Relaxed structures from a DFT study of these cases:
- an O vacancy with added H near the interface of amorphous HfO2 on amorphous In2O3
- an O vacancy near the interface of amorphous HfO2 on amorphous In2O3

They can include metastable forms and reference structures, such as a clean host or a free molecule. Learned potentials proposed many of the starting structures, and made any amorphous part.

A periodic cell (HHf40In52O157, charge +3), relaxed in r2SCAN:
250
Lattice="11 0 0 0 11 0 0 0 26.2338" pbc="T T T"
O 7.734 3.781 0.01
Hf 7.699 8.169 0.224
Hf 5.776 5.389 0.327
O 9.53 7.231 0.293
O 5.79 9.442 0.286
O 0.04 4.584 0.387
In 1.887 5.682 0.428
O 4.029 6.341 0.441
In 9.765 0.305 0.62
O 0.999 0.837 0.608
O 7.655 0.999 0.717
O 2.724 3.687 0.98
O 2.745 9.678 1.099
In 4.199 8.218 1.285
In 5.695 0.328 1.423
In 0.753 2.923 1.439
O 3.749 1.273 1.6
O 6.653 7.03 1.571
O 8.624 9.455 1.614
O 9.864 2.033 1.929
In 10.767 8.312 1.858
O 1.594 7.195 1.964
In 7.867 2.869 2.077
O 5.62 4.536 2.112
In 2.097 0.148 2.467
O 6.079 1.97 2.704
In 4.199 3.041 2.713
O 0.963 4.702 2.909
O 0.226 10.107 3.04
O 8.193 4.675 3.188
O 1.319 1.934 3.314
O 4.338 7.431 3.294
In 7.524 9.248 3.318
O 5.626 10.17 3.266
In 6.336 6.011 3.452
In 10.131 5.345 3.606
In 2.386 6.378 3.69
O 10.026 7.455 3.676
In 10.258 1.473 3.98
O 8.228 1.984 4.126
O 3.505 4.5 4.14
O 7.124 7.632 4.447
O 2.686 10.54 4.505
In 6.33 0.927 4.64
O 4.322 1.988 4.678
In 1.603 3.569 4.65
In 4.269 9.02 4.771
O 10.419 3.448 4.909
In 0.799 9.535 5
O 7.93 10.424 4.962
O 2.279 8 5.145
In 8.135 3.714 5.339
O 6.33 5.054 5.394
O 1.288 5.58 5.497
In 8.903 7.563 5.571
O 10.751 0.443 5.707
O 9.195 5.542 5.674
In 4.779 3.675 5.844
In 3.223 0.83 6.155
O 5.109 10.661 6.15
O 6.681 2.43 6.267
O 1.87 2.538 6.445
O 10.374 8.837 6.448
O 4.606 7.897 6.592
In 9.035 10.537 6.676
In 10.781 4.802 6.824
In 2.631 6.692 6.86
O 4.127 5.172 7.195
In 5.964 6.32 7.168
O 7.557 7.885 7.16
O 4.227 2.289 7.522
In 0.37 1.574 7.566
O 9.831 3.09 7.666
O 1.927 10.868 7.65
In 5.719 9.356 7.822
In 6.059 1.409 7.991
O 1.507 4.959 8.078
O 7.446 10.776 8.078
O 10.178 0.061 8.419
O 1.64 7.656 8.405
In 2.95 3.594 8.525
O 9.85 5.949 8.468
In 0.501 9.354 8.541
O 7.22 5.145 8.582
In 8.22 7.184 9.027
O 5.89 7.683 9.094
O 4.767 10.902 9.075
O 1.562 2.099 9.392
In 9.067 3.958 9.414
In 0.666 6.147 9.526
In 2.766 0.319 9.65
O 9.685 8.733 9.586
O 6.495 2.258 9.828
O 4.072 4.38 10.041
In 8.689 10.836 9.968
In 6.099 4.332 10.156
O 1.507 9.862 10.439
O 10.758 4.51 10.538
O 9.423 1.838 10.615
O 6.81 10.031 10.873
In 5.581 0.757 11.041
O 7.963 7.269 11.136
In 5.827 7.947 11.134
In 0.437 2.608 11.155
O 7.955 4.225 11.254
O 0.727 7.011 11.4
O 3.599 1.046 11.48
In 9.84 8.161 11.633
O 5.807 5.79 11.71
O 2.014 4.085 11.906
O 3.777 7.432 11.903
In 3.758 5.234 11.954
In 2.067 8.609 11.998
O 9.203 10.207 11.983
In 8.363 2.52 12.401
O 6.791 1.124 12.715
In 0.304 5.253 12.659
In 7.691 5.76 12.747
O 0.968 1.4 12.858
O 10.283 3.498 12.983
In 2.972 2.278 13.12
O 5.975 8.685 13.117
In 7.385 10.181 13.121
O 4.636 3.494 13.18
O 9.554 6.656 13.199
O 0.249 8.903 13.193
In 10.518 10.863 13.438
O 3.112 9.13 13.827
O 9.221 1.488 14.069
O 3.924 5.826 14.149
O 7.344 3.719 14.162
Hf 4.545 7.785 14.264
O 1.655 3.723 14.413
O 0.815 6.264 14.482
O 6.537 6.257 14.477
Hf 0.116 2.548 14.72
O 8.94 9.424 14.731
O 3.7 0.866 14.828
Hf 5.418 4.366 14.802
Hf 10.415 7.715 14.833
O 0.49 0.448 15.227
In 2.214 10.346 15.184
Hf 2.371 5.424 15.498
O 7.006 0.527 15.622
Hf 8.042 2.414 15.631
O 9.776 3.768 15.689
O 5.627 8.37 15.808
O 0.86 8.659 15.816
O 3.649 3.851 15.989
O 9.094 6.63 16.075
O 3.109 7.317 16.162
Hf 5.029 0.979 16.267
O 5.986 2.809 16.267
Hf 7.007 7.019 16.394
Hf 8.459 10.383 16.53
O 9.424 1.189 16.589
O 1.004 2.407 16.672
O 5.697 5.476 16.682
H 5.424 9.41 16.708
Hf 9.426 4.917 17.273
O 1.676 5.063 17.345
O 7.705 8.704 17.353
O 5.331 10.217 17.381
O 2.054 10.388 17.352
Hf 0.22 0.731 17.498
O 8.072 3.434 17.492
Hf 1.94 8.232 17.481
O 10.236 9.868 17.503
Hf 2.624 3.164 17.653
O 3.8 1.348 17.766
Hf 6.295 4.223 18.049
O 0.239 7.206 18.041
O 7.699 5.857 18.234
O 4.443 3.672 18.558
O 7.905 10.953 18.581
O 10.564 4.425 18.802
O 1.513 1.52 19.031
O 5.633 7.681 19.002
Hf 9.909 8.557 18.999
O 10.104 1.535 19.082
O 2.831 6.763 19.147
Hf 6.545 9.531 19.05
Hf 2.957 0.118 19.335
Hf 1.116 5.762 19.381
O 2.301 9.152 19.433
O 2.135 3.877 19.616
O 8.132 8.175 19.735
Hf 0.211 2.902 20.143
O 6.117 4.586 20.141
O 4.729 10.08 20.087
Hf 8.777 0.716 20.348
Hf 6.984 6.588 20.297
Hf 3.92 8.018 20.29
O 10.368 9.98 20.253
Hf 4.163 3.58 20.526
O 0.015 7.417 20.493
O 3.904 1.577 20.594
O 7.08 1.898 20.599
O 7.121 10.294 21.017
O 8.492 5.265 21.085
O 0.307 4.893 21.196
O 9.485 2.574 21.308
O 1.863 10.86 21.298
O 5.368 7.108 21.418
Hf 5.632 0.718 21.615
Hf 0.856 9.145 21.629
Hf 7.447 3.614 21.757
O 3.221 4.719 21.883
O 2.649 8.03 21.892
O 1.057 2.458 21.985
Hf 9.887 6.461 22.043
O 7.845 7.504 22.11
O 5.353 2.881 22.202
O 9.236 0.207 22.325
O 10.013 8.55 22.647
Hf 8.085 9.586 22.843
O 4.181 10.998 22.779
Hf 2.35 1.055 22.92
O 6.395 4.997 22.945
Hf 1.349 4.408 22.997
O 0.725 6.482 23.098
Hf 10.127 1.84 23.286
Hf 6.299 6.984 23.378
O 6.718 0.468 23.478
O 8.127 2.949 23.52
Hf 4.435 4.432 23.557
O 6.151 9 23.568
O 1.167 9.136 23.733
O 2.949 2.869 23.78
O 4.433 6.491 23.812
O 0.692 0.686 23.926
O 10.721 3.716 23.945
Hf 2.558 7.359 23.9
O 9.359 6.294 24.021
O 2.483 5.252 24.485
Hf 4.971 10.351 24.558
Hf 10.457 7.987 24.71
O 8.547 9.065 24.771
O 3.069 0.473 24.912
O 3.507 8.932 24.883
O 9.247 1.242 25.02
Hf 7.318 1.894 25.084
O 6.853 6.641 25.312
O 5.082 3.852 25.393
In 9.428 4.739 25.384
O 5.431 1.127 25.609
O 1.278 7.442 25.551
Hf 1.74 10.109 25.578
In 3.549 2.287 25.873
O 10.829 9.549 26.209

A periodic cell (HHf40In52O157, charge +3), relaxed in r2SCAN:
250
Lattice="11 0 0 0 11 0 0 0 26.2338" pbc="T T T"
O 9.496 7.164 0.237
Hf 7.689 8.141 0.208
Hf 5.712 5.389 0.331
O 5.775 9.438 0.282
O 10.986 4.572 0.383
In 1.835 5.668 0.439
O 3.975 6.34 0.467
In 9.762 0.271 0.629
O 0.981 0.813 0.607
O 7.655 0.953 0.735
O 2.689 3.671 0.985
O 2.725 9.652 1.121
In 4.212 8.218 1.299
In 5.681 0.317 1.422
In 0.72 2.911 1.429
O 3.735 1.258 1.605
O 6.598 7.052 1.58
O 8.626 9.399 1.616
In 10.738 8.298 1.845
O 9.849 2.008 1.933
O 1.54 7.174 1.982
In 7.861 2.861 2.066
O 5.602 4.535 2.118
In 2.081 0.137 2.472
O 6.069 1.966 2.694
In 4.185 3.032 2.709
O 0.942 4.686 2.909
O 0.204 10.104 3.049
O 8.178 4.667 3.188
O 1.302 1.923 3.312
O 4.315 7.425 3.31
In 7.513 9.227 3.315
O 5.622 10.161 3.27
In 6.321 6.008 3.453
In 10.117 5.341 3.6
In 2.372 6.373 3.694
O 9.991 7.448 3.67
In 10.246 1.454 3.982
O 8.216 1.974 4.122
O 3.491 4.487 4.141
O 7.099 7.624 4.464
O 2.677 10.534 4.515
In 6.33 0.917 4.636
In 1.588 3.557 4.646
O 4.326 1.977 4.68
In 4.262 9.012 4.785
O 10.404 3.436 4.919
In 0.79 9.529 5.002
O 7.934 10.409 4.96
O 2.27 7.994 5.159
In 8.127 3.711 5.326
O 6.323 5.048 5.399
O 1.285 5.572 5.5
In 8.892 7.56 5.572
O 10.748 0.441 5.72
O 9.188 5.539 5.679
In 4.774 3.667 5.841
In 3.226 0.826 6.158
O 5.108 10.65 6.156
O 6.683 2.423 6.27
O 1.874 2.536 6.445
O 10.368 8.831 6.455
O 4.604 7.89 6.614
In 9.034 10.534 6.683
In 10.78 4.801 6.824
In 2.628 6.688 6.866
O 4.128 5.166 7.196
In 5.968 6.314 7.174
O 7.555 7.884 7.171
O 4.231 2.284 7.532
In 0.378 1.574 7.573
O 9.851 3.095 7.693
O 1.934 10.872 7.667
In 5.724 9.352 7.832
In 6.07 1.413 8.001
O 1.511 4.967 8.084
O 7.453 10.775 8.091
O 10.184 0.06 8.43
O 1.652 7.666 8.418
In 2.965 3.608 8.526
O 9.856 5.959 8.475
O 7.229 5.153 8.596
In 0.51 9.362 8.552
In 8.226 7.195 9.039
O 5.911 7.691 9.125
O 4.784 10.901 9.088
O 1.582 2.11 9.396
In 9.082 3.984 9.418
In 0.672 6.161 9.531
O 9.7 8.738 9.614
In 2.784 0.329 9.654
O 6.508 2.263 9.842
O 4.095 4.411 10.037
In 8.702 10.828 9.989
In 6.12 4.339 10.178
O 1.523 9.873 10.458
O 9.45 1.824 10.639
O 10.772 4.529 10.552
O 6.832 10.031 10.9
In 5.605 0.751 11.053
In 0.458 2.628 11.149
O 7.995 7.259 11.16
In 5.878 7.968 11.167
O 7.979 4.235 11.263
O 0.751 7.024 11.412
O 3.622 1.052 11.482
O 5.838 5.8 11.744
In 9.856 8.162 11.663
O 2.04 4.096 11.91
In 3.786 5.24 11.954
O 3.817 7.446 11.969
In 2.094 8.616 12.005
O 9.201 10.194 12.025
In 8.381 2.525 12.398
O 6.806 1.136 12.729
In 0.335 5.266 12.674
O 1.001 1.423 12.848
In 7.726 5.763 12.78
O 10.304 3.513 12.988
In 3.008 2.287 13.116
O 4.671 3.502 13.174
O 9.592 6.664 13.242
O 6.006 8.701 13.16
O 0.279 8.919 13.219
In 7.406 10.211 13.211
In 10.562 10.891 13.402
O 3.154 9.141 13.834
O 9.244 1.484 14.053
O 3.974 5.827 14.136
O 7.374 3.729 14.165
Hf 4.558 7.781 14.265
O 1.68 3.747 14.418
O 0.872 6.283 14.488
O 6.596 6.289 14.534
Hf 0.14 2.561 14.71
O 3.714 0.871 14.806
Hf 5.458 4.37 14.802
O 8.937 9.351 14.799
Hf 10.471 7.735 14.864
O 0.503 0.467 15.207
In 2.227 10.374 15.165
Hf 2.428 5.419 15.489
O 7.026 0.479 15.595
Hf 8.059 2.373 15.62
O 9.777 3.741 15.687
O 5.793 8.427 15.82
O 0.958 8.658 15.813
O 3.688 3.847 15.969
O 9.168 6.608 16.148
O 3.277 7.36 16.113
Hf 5.042 0.968 16.258
O 6.012 2.792 16.251
Hf 7.126 6.979 16.474
H 5.516 9.146 16.481
O 9.425 1.148 16.571
Hf 8.483 10.345 16.591
O 1.001 2.433 16.663
O 5.735 5.477 16.684
Hf 9.434 4.845 17.299
O 1.782 5.111 17.349
O 2.06 10.428 17.332
O 5.305 10.287 17.409
Hf 0.234 0.737 17.489
O 8.086 3.362 17.507
Hf 2.095 8.264 17.454
O 10.269 9.868 17.474
O 7.834 8.638 17.602
O 3.798 1.39 17.736
Hf 2.635 3.166 17.655
Hf 6.296 4.168 18.033
O 0.437 7.253 18.043
O 7.681 5.778 18.214
O 7.895 0.001 18.556
O 4.44 3.69 18.559
O 10.638 4.446 18.773
O 1.525 1.538 19.011
Hf 10.078 8.497 18.993
Hf 6.424 9.689 18.971
O 10.115 1.538 19.067
O 5.825 7.773 19.116
O 3 6.703 19.237
Hf 2.984 0.144 19.317
O 2.519 9.14 19.326
Hf 1.235 5.785 19.397
O 2.155 3.871 19.619
O 8.838 7.368 19.944
Hf 0.212 2.913 20.138
O 6.144 4.541 20.133
O 4.751 10.158 20.171
Hf 7.028 6.492 20.303
O 10.367 9.974 20.251
Hf 8.802 0.692 20.35
Hf 3.981 8.007 20.39
Hf 4.165 3.597 20.536
O 0.344 7.498 20.514
O 3.914 1.598 20.569
O 7.079 1.849 20.627
O 7.169 10.226 20.952
O 0.285 4.928 21.154
O 8.44 5.168 21.228
O 1.884 10.862 21.25
O 9.498 2.537 21.304
O 5.353 6.946 21.432
Hf 5.622 0.687 21.604
Hf 0.852 9.175 21.686
Hf 7.409 3.553 21.822
O 3.188 4.706 21.898
Hf 9.841 6.555 21.854
O 2.712 8.11 21.947
O 1.064 2.482 21.971
O 7.748 7.565 22.077
O 5.32 2.855 22.213
O 9.215 0.194 22.329
O 9.979 8.57 22.6
O 4.163 0.017 22.791
Hf 8.029 9.586 22.842
Hf 2.347 1.069 22.909
Hf 1.289 4.447 22.985
O 6.362 4.929 23.028
O 0.685 6.52 23.083
Hf 10.118 1.82 23.286
Hf 6.297 6.932 23.384
O 6.714 0.406 23.46
O 8.137 2.889 23.545
Hf 4.387 4.415 23.584
O 6.087 8.957 23.573
O 2.923 2.855 23.806
O 1.134 9.114 23.761
O 0.685 0.654 23.879
O 9.307 6.29 23.897
O 4.419 6.476 23.854
Hf 2.541 7.348 23.921
O 10.71 3.693 23.953
O 2.438 5.249 24.481
Hf 4.942 10.331 24.56
Hf 10.429 7.928 24.651
O 8.521 9.022 24.755
O 3.04 0.452 24.921
O 3.477 8.919 24.909
O 9.249 1.18 25.021
Hf 7.332 1.853 25.11
In 9.391 4.774 25.335
O 6.841 6.6 25.33
O 5.019 3.849 25.433
O 5.426 1.113 25.601
O 1.242 7.416 25.555
Hf 1.718 10.081 25.595
In 3.52 2.263 25.88
O 7.737 3.728 26.227
O 10.803 9.509 26.211

A periodic cell (HHf40In52O157, charge +3), relaxed in r2SCAN:
250
Lattice="11 0 0 0 11 0 0 0 26.2338" pbc="T T T"
Hf 7.697 8.112 0.244
Hf 5.669 5.401 0.333
O 9.514 7.16 0.3
O 5.776 9.429 0.304
O 10.949 4.556 0.413
In 1.813 5.635 0.52
O 3.94 6.347 0.48
O 1.007 0.834 0.57
In 9.778 0.22 0.674
O 7.676 0.894 0.755
O 2.68 3.652 0.977
O 2.729 9.696 1.101
In 4.17 8.228 1.301
In 5.677 0.314 1.423
In 0.712 2.886 1.405
O 3.74 1.267 1.599
O 6.558 7.057 1.589
O 8.641 9.38 1.645
O 9.852 1.984 1.936
In 10.762 8.305 1.864
O 1.587 7.225 2.003
In 7.869 2.861 2.06
O 5.594 4.546 2.119
In 2.083 0.154 2.463
O 6.071 1.975 2.679
In 4.182 3.044 2.698
O 0.964 4.731 2.884
O 0.198 10.142 3.043
O 8.175 4.686 3.173
O 1.305 1.945 3.301
O 4.314 7.46 3.328
In 7.497 9.266 3.328
O 5.603 10.189 3.29
In 6.304 6.035 3.45
In 10.117 5.353 3.569
In 2.376 6.413 3.723
O 10.056 7.459 3.702
In 10.245 1.481 3.985
O 8.217 2.009 4.12
O 3.495 4.518 4.133
O 7.137 7.636 4.446
O 2.66 10.574 4.521
In 6.315 0.96 4.627
In 1.593 3.588 4.622
O 4.309 2.016 4.67
In 4.243 9.061 4.786
O 10.418 3.472 4.889
In 0.772 9.561 5.003
O 7.914 10.461 4.958
O 2.257 8.04 5.178
In 8.117 3.751 5.305
O 6.311 5.096 5.395
O 1.309 5.598 5.508
In 8.911 7.573 5.574
O 10.731 0.471 5.722
O 9.189 5.552 5.668
In 4.757 3.721 5.829
In 3.202 0.874 6.159
O 6.665 2.478 6.242
O 5.089 10.713 6.168
O 1.844 2.587 6.446
O 10.357 8.871 6.463
O 4.59 7.947 6.611
In 9.006 10.556 6.683
In 10.79 4.84 6.808
In 2.619 6.746 6.888
O 7.555 7.938 7.146
O 4.121 5.221 7.208
In 5.963 6.377 7.153
O 4.208 2.343 7.505
In 0.348 1.612 7.564
O 9.838 3.152 7.684
O 1.905 10.924 7.678
In 5.696 9.406 7.837
In 6.043 1.457 7.956
O 1.492 5.033 8.104
O 7.418 10.817 8.08
O 10.143 0.111 8.426
O 9.823 6.048 8.434
O 1.625 7.735 8.425
In 2.941 3.658 8.508
O 7.193 5.209 8.588
In 0.47 9.419 8.568
In 8.186 7.279 9.042
O 5.917 7.742 9.107
O 4.731 10.965 9.074
In 9.005 4.104 9.347
O 1.556 2.164 9.399
In 0.624 6.238 9.526
O 9.658 8.803 9.632
In 2.733 0.363 9.672
O 6.495 2.325 9.777
In 8.653 10.856 9.992
O 4.055 4.35 10.084
In 6.075 4.385 10.168
O 10.684 4.606 10.517
O 1.436 9.954 10.501
O 9.406 1.829 10.637
O 6.785 10.065 10.86
In 5.594 0.808 10.98
In 0.338 2.699 11.071
O 7.938 4.297 11.233
O 7.946 7.317 11.164
In 5.821 8.063 11.164
O 0.667 7.101 11.411
O 3.609 1.048 11.515
O 3.732 7.539 11.636
O 5.793 5.876 11.711
In 9.792 8.217 11.694
O 1.98 4.266 11.831
In 3.737 5.426 11.893
In 2.06 8.658 12.023
O 9.129 10.224 12.06
In 8.354 2.592 12.364
O 6.796 1.22 12.612
In 0.246 5.344 12.648
O 0.978 1.506 12.754
In 2.897 2.533 12.849
In 7.664 5.814 12.76
O 10.28 3.562 12.957
O 4.639 3.549 13.137
O 5.912 8.823 13.178
O 9.526 6.714 13.255
O 0.257 8.974 13.282
In 7.358 10.316 13.289
In 10.593 10.964 13.283
O 3.151 9.078 13.872
H 4.083 0.005 13.97
O 9.283 1.526 14.014
O 7.345 3.796 14.14
O 3.933 5.897 14.111
O 1.712 3.728 14.352
O 0.789 6.254 14.484
O 6.5 6.342 14.498
Hf 4.692 7.814 14.461
Hf 0.161 2.573 14.663
O 3.822 0.521 14.753
Hf 5.398 4.394 14.768
Hf 10.377 7.749 14.916
O 8.794 9.251 14.863
O 0.491 0.462 15.146
O 7.048 0.464 15.215
In 2.06 10.16 15.238
Hf 8.069 2.372 15.536
Hf 2.375 5.452 15.467
O 9.777 3.693 15.679
O 0.955 8.489 15.883
O 3.657 3.866 15.963
O 5.768 8.43 15.984
O 9.137 6.541 16.13
O 5.997 2.737 16.184
O 3.251 7.278 16.205
Hf 5.198 0.908 16.273
Hf 7.069 7 16.476
O 9.238 1.079 16.627
O 0.958 2.375 16.628
Hf 8.267 10.288 16.594
O 5.716 5.443 16.679
Hf 9.398 4.822 17.283
O 1.665 5.055 17.3
O 10.212 9.826 17.255
O 8.037 3.355 17.445
Hf 0.136 0.691 17.477
O 1.897 10.317 17.45
O 6.267 10.761 17.472
O 3.775 1.199 17.596
Hf 2.582 3.143 17.621
Hf 2.113 8.158 17.575
O 7.912 8.488 17.661
Hf 6.265 4.123 18.022
O 7.643 5.747 18.243
O 0.36 7.32 18.168
O 4.434 3.479 18.546
O 10.562 4.403 18.797
Hf 9.877 8.658 18.91
O 8.394 10.459 18.886
O 1.531 1.543 18.953
O 10.109 1.506 19.097
Hf 6.549 9.674 19.138
O 2.911 6.55 19.222
O 3.113 9.073 19.183
Hf 3.001 0.129 19.346
O 5.817 7.826 19.288
Hf 1.071 5.756 19.432
O 2.128 3.878 19.591
O 4.979 10.695 19.916
O 8.929 7.301 19.98
Hf 0.241 2.865 20.144
O 6.136 4.486 20.094
Hf 7.102 6.42 20.281
O 10.528 9.933 20.273
Hf 3.958 7.664 20.437
Hf 8.909 0.622 20.488
Hf 4.125 3.586 20.529
O 7.19 1.798 20.629
O 0.428 7.409 20.651
O 3.693 1.649 20.767
O 7.158 10.2 21.093
O 0.262 4.862 21.185
O 1.962 10.711 21.189
O 8.441 5.123 21.267
O 9.578 2.481 21.377
O 5.408 6.716 21.461
Hf 5.644 0.741 21.597
Hf 0.845 9.086 21.746
Hf 7.453 3.498 21.859
O 3.207 4.73 21.892
Hf 9.863 6.526 21.889
O 1.102 2.43 21.966
O 2.752 8.036 21.982
O 7.761 7.546 22.079
O 5.37 2.83 22.164
O 9.295 0.109 22.416
O 9.987 8.515 22.654
O 4.243 10.895 22.742
Hf 2.46 1.027 22.806
Hf 8.031 9.536 22.923
Hf 1.322 4.405 23.002
O 6.417 4.827 23.128
O 0.686 6.439 23.151
Hf 10.213 1.76 23.33
Hf 6.372 6.842 23.402
O 6.763 0.35 23.526
O 8.199 2.83 23.569
Hf 4.413 4.389 23.596
O 6.126 8.866 23.653
O 0.796 0.566 23.816
O 2.978 2.814 23.759
O 1.147 9.02 23.817
O 9.285 6.244 23.931
O 4.476 6.44 23.901
O 10.779 3.624 24.005
Hf 2.57 7.29 23.986
O 2.487 5.191 24.487
Hf 4.985 10.292 24.573
Hf 10.449 7.863 24.711
O 8.558 8.992 24.818
O 3.111 0.44 24.857
O 3.485 8.895 24.938
O 9.326 1.136 25.059
Hf 7.385 1.774 25.127
In 9.384 4.687 25.317
O 6.882 6.551 25.368
O 4.994 3.842 25.46
Hf 1.737 10.118 25.549
O 5.452 1.099 25.609
O 1.246 7.314 25.593
In 3.529 2.242 25.867
O 7.754 3.651 26.226
O 10.853 9.49 26.231

A periodic cell (HHf40In52O157, charge +3), relaxed in r2SCAN:
250
Lattice="11 0 0 0 11 0 0 0 26.2338" pbc="T T T"
O 10.86 9.491 0.004
Hf 7.699 8.127 0.248
O 9.514 7.15 0.281
O 5.792 9.431 0.289
O 10.989 4.567 0.419
Hf 5.656 5.421 0.358
In 1.826 5.671 0.545
O 3.942 6.383 0.49
O 1.037 0.828 0.568
In 9.803 0.231 0.651
O 7.702 0.887 0.746
O 2.712 3.669 0.983
O 2.76 9.684 1.097
In 5.707 0.31 1.42
In 0.752 2.9 1.42
In 4.221 8.241 1.367
O 3.765 1.261 1.596
O 6.569 7.078 1.625
O 8.653 9.355 1.667
O 9.893 1.984 1.907
In 10.747 8.305 1.889
O 1.571 7.237 2.043
In 7.907 2.839 2.065
O 5.585 4.556 2.134
In 2.114 0.143 2.463
O 6.089 1.979 2.668
In 4.185 3.033 2.719
O 1 4.741 2.908
O 0.206 10.156 3.053
O 8.214 4.654 3.164
O 1.359 1.942 3.297
O 5.635 10.149 3.27
O 4.295 7.451 3.361
In 7.517 9.185 3.359
In 6.418 5.958 3.474
In 10.144 5.337 3.615
O 10.056 7.456 3.744
In 2.37 6.4 3.769
In 10.292 1.425 3.943
O 8.252 1.934 4.091
O 3.499 4.485 4.18
O 7.169 7.571 4.507
O 2.683 10.526 4.508
In 6.335 0.916 4.592
O 4.334 1.964 4.668
In 1.58 3.578 4.668
O 10.428 3.418 4.822
In 4.249 9.015 4.824
In 0.789 9.533 5.009
O 7.898 10.4 4.983
O 2.254 8.007 5.251
In 8.218 3.628 5.369
O 6.357 5.014 5.416
O 1.285 5.567 5.562
O 10.756 0.437 5.702
O 9.2 5.488 5.668
In 8.949 7.514 5.67
In 4.781 3.676 5.83
In 3.209 0.824 6.149
O 6.696 2.398 6.213
O 5.106 10.66 6.191
O 1.861 2.527 6.457
O 10.38 8.864 6.486
O 4.61 7.88 6.625
In 9.028 10.551 6.67
In 10.752 4.864 6.936
In 2.613 6.7 6.972
In 5.995 6.31 7.14
O 7.547 7.862 7.211
O 4.16 5.159 7.27
O 4.234 2.292 7.486
O 9.721 3.049 7.504
In 0.364 1.554 7.551
O 1.911 10.851 7.664
In 5.741 9.306 7.848
In 6.04 1.348 7.875
O 1.536 4.96 8.125
O 7.432 10.744 8.083
O 10.047 6.385 8.255
O 10.161 0.065 8.417
In 2.976 3.584 8.515
O 7.273 5.13 8.591
O 1.722 7.665 8.6
In 0.412 9.263 8.56
In 8.262 7.117 9.069
O 5.874 7.646 9.141
O 4.751 10.936 9.059
In 8.749 3.492 9.329
O 1.579 2.11 9.409
In 2.715 0.282 9.648
O 6.679 2.334 9.623
In 0.649 6.051 9.634
O 9.569 8.812 9.678
In 8.657 10.783 9.976
In 6.049 4.428 10.149
O 10.422 4.402 10.14
O 4.07 4.047 10.207
O 1.346 9.952 10.494
O 9.402 1.765 10.635
In 5.644 0.792 10.881
O 6.78 10.014 10.89
In 0.429 2.854 11.064
O 7.881 7.247 11.191
In 5.759 8.007 11.175
O 7.837 4.233 11.278
O 0.434 7.117 11.401
O 3.668 0.802 11.527
O 1.705 4.702 11.496
O 5.704 5.837 11.747
O 3.647 7.469 11.749
In 9.657 8.238 11.746
In 3.658 5.27 11.938
In 1.934 8.554 11.893
O 9.089 10.264 12.107
In 8.354 2.569 12.366
O 6.743 1.252 12.566
O 1.044 1.578 12.738
In 0.193 5.455 12.8
In 7.638 5.761 12.771
O 10.276 3.624 12.874
In 3.12 2.011 13.139
In 10.635 0.009 13.211
O 4.5 3.495 13.175
O 5.803 8.86 13.178
O 0.238 8.993 13.268
In 7.283 10.343 13.273
O 9.461 6.764 13.356
H 3.785 9.857 13.395
O 3.182 9.221 13.822
O 9.304 1.584 13.996
O 7.303 3.823 14.146
O 3.923 5.852 14.13
O 1.665 3.867 14.221
O 6.462 6.372 14.493
Hf 4.748 7.727 14.498
Hf 0.17 2.642 14.615
O 0.76 6.359 14.598
O 3.717 0.708 14.796
Hf 5.356 4.378 14.783
O 8.736 9.274 14.865
Hf 10.385 7.888 14.974
O 0.46 0.528 15.091
O 7.026 0.516 15.19
In 2.128 10.376 15.302
Hf 8.06 2.403 15.53
Hf 2.358 5.447 15.472
O 9.776 3.741 15.641
O 1.05 8.657 15.817
O 3.613 3.839 15.95
O 5.778 8.419 15.997
O 3.25 7.318 16.139
Hf 5.136 0.952 16.231
O 5.981 2.763 16.185
O 9.151 6.593 16.161
Hf 7.099 7.014 16.5
O 9.211 1.108 16.614
O 0.968 2.406 16.577
Hf 8.224 10.325 16.58
O 5.713 5.448 16.66
O 10.194 9.843 17.202
Hf 9.405 4.852 17.267
O 1.677 5.08 17.313
O 8.04 3.388 17.423
O 6.212 10.75 17.428
Hf 0.101 0.744 17.463
Hf 2.125 8.226 17.531
O 1.865 10.401 17.488
O 3.794 1.243 17.653
Hf 2.573 3.151 17.651
O 7.907 8.52 17.66
Hf 6.266 4.147 18.025
O 0.386 7.385 18.113
O 7.638 5.771 18.235
O 4.421 3.553 18.54
O 10.567 4.449 18.78
O 1.518 1.607 18.934
Hf 9.876 8.692 18.891
O 8.378 10.512 18.851
O 10.098 1.556 19.079
O 3.138 9.115 19.127
Hf 6.534 9.712 19.118
O 2.923 6.594 19.214
O 5.825 7.854 19.27
Hf 2.995 0.172 19.352
Hf 1.086 5.801 19.413
O 2.126 3.922 19.603
O 4.968 10.701 19.941
O 8.922 7.342 19.962
Hf 0.235 2.913 20.148
O 6.139 4.518 20.093
O 10.519 9.974 20.247
Hf 7.097 6.458 20.29
Hf 3.963 7.72 20.422
Hf 8.903 0.653 20.475
Hf 4.129 3.624 20.534
O 7.184 1.83 20.613
O 0.417 7.454 20.614
O 3.692 1.688 20.758
O 7.174 10.229 21.076
O 0.265 4.904 21.171
O 8.448 5.151 21.249
O 1.952 10.745 21.178
O 9.574 2.512 21.365
O 5.402 6.768 21.455
Hf 5.652 0.767 21.603
Hf 0.839 9.12 21.739
Hf 7.455 3.527 21.851
O 3.212 4.756 21.897
Hf 9.862 6.554 21.879
O 1.102 2.468 21.961
O 2.74 8.073 21.959
O 7.764 7.562 22.076
O 5.373 2.856 22.162
O 9.299 0.138 22.4
O 9.986 8.544 22.641
O 4.239 10.93 22.74
Hf 2.46 1.06 22.813
Hf 8.034 9.566 22.915
Hf 1.32 4.437 23.002
O 6.417 4.861 23.108
O 0.689 6.474 23.134
Hf 10.211 1.792 23.322
Hf 6.374 6.869 23.412
O 6.764 0.369 23.509
O 8.191 2.836 23.55
Hf 4.415 4.413 23.602
O 6.128 8.893 23.635
O 0.794 0.597 23.804
O 2.983 2.837 23.765
O 1.142 9.047 23.81
O 9.29 6.267 23.922
O 4.477 6.467 23.894
O 10.77 3.661 23.997
Hf 2.571 7.317 23.975
O 2.49 5.219 24.481
Hf 4.988 10.311 24.567
Hf 10.453 7.888 24.706
O 8.557 9.008 24.815
O 3.113 0.459 24.861
O 3.489 8.921 24.904
O 9.334 1.15 25.043
Hf 7.4 1.801 25.129
In 9.408 4.741 25.352
O 6.87 6.567 25.381
O 5.011 3.868 25.461
O 5.469 1.113 25.607
O 1.256 7.338 25.588
Hf 1.755 10.12 25.562
In 3.55 2.253 25.875
O 7.79 3.651 26.226
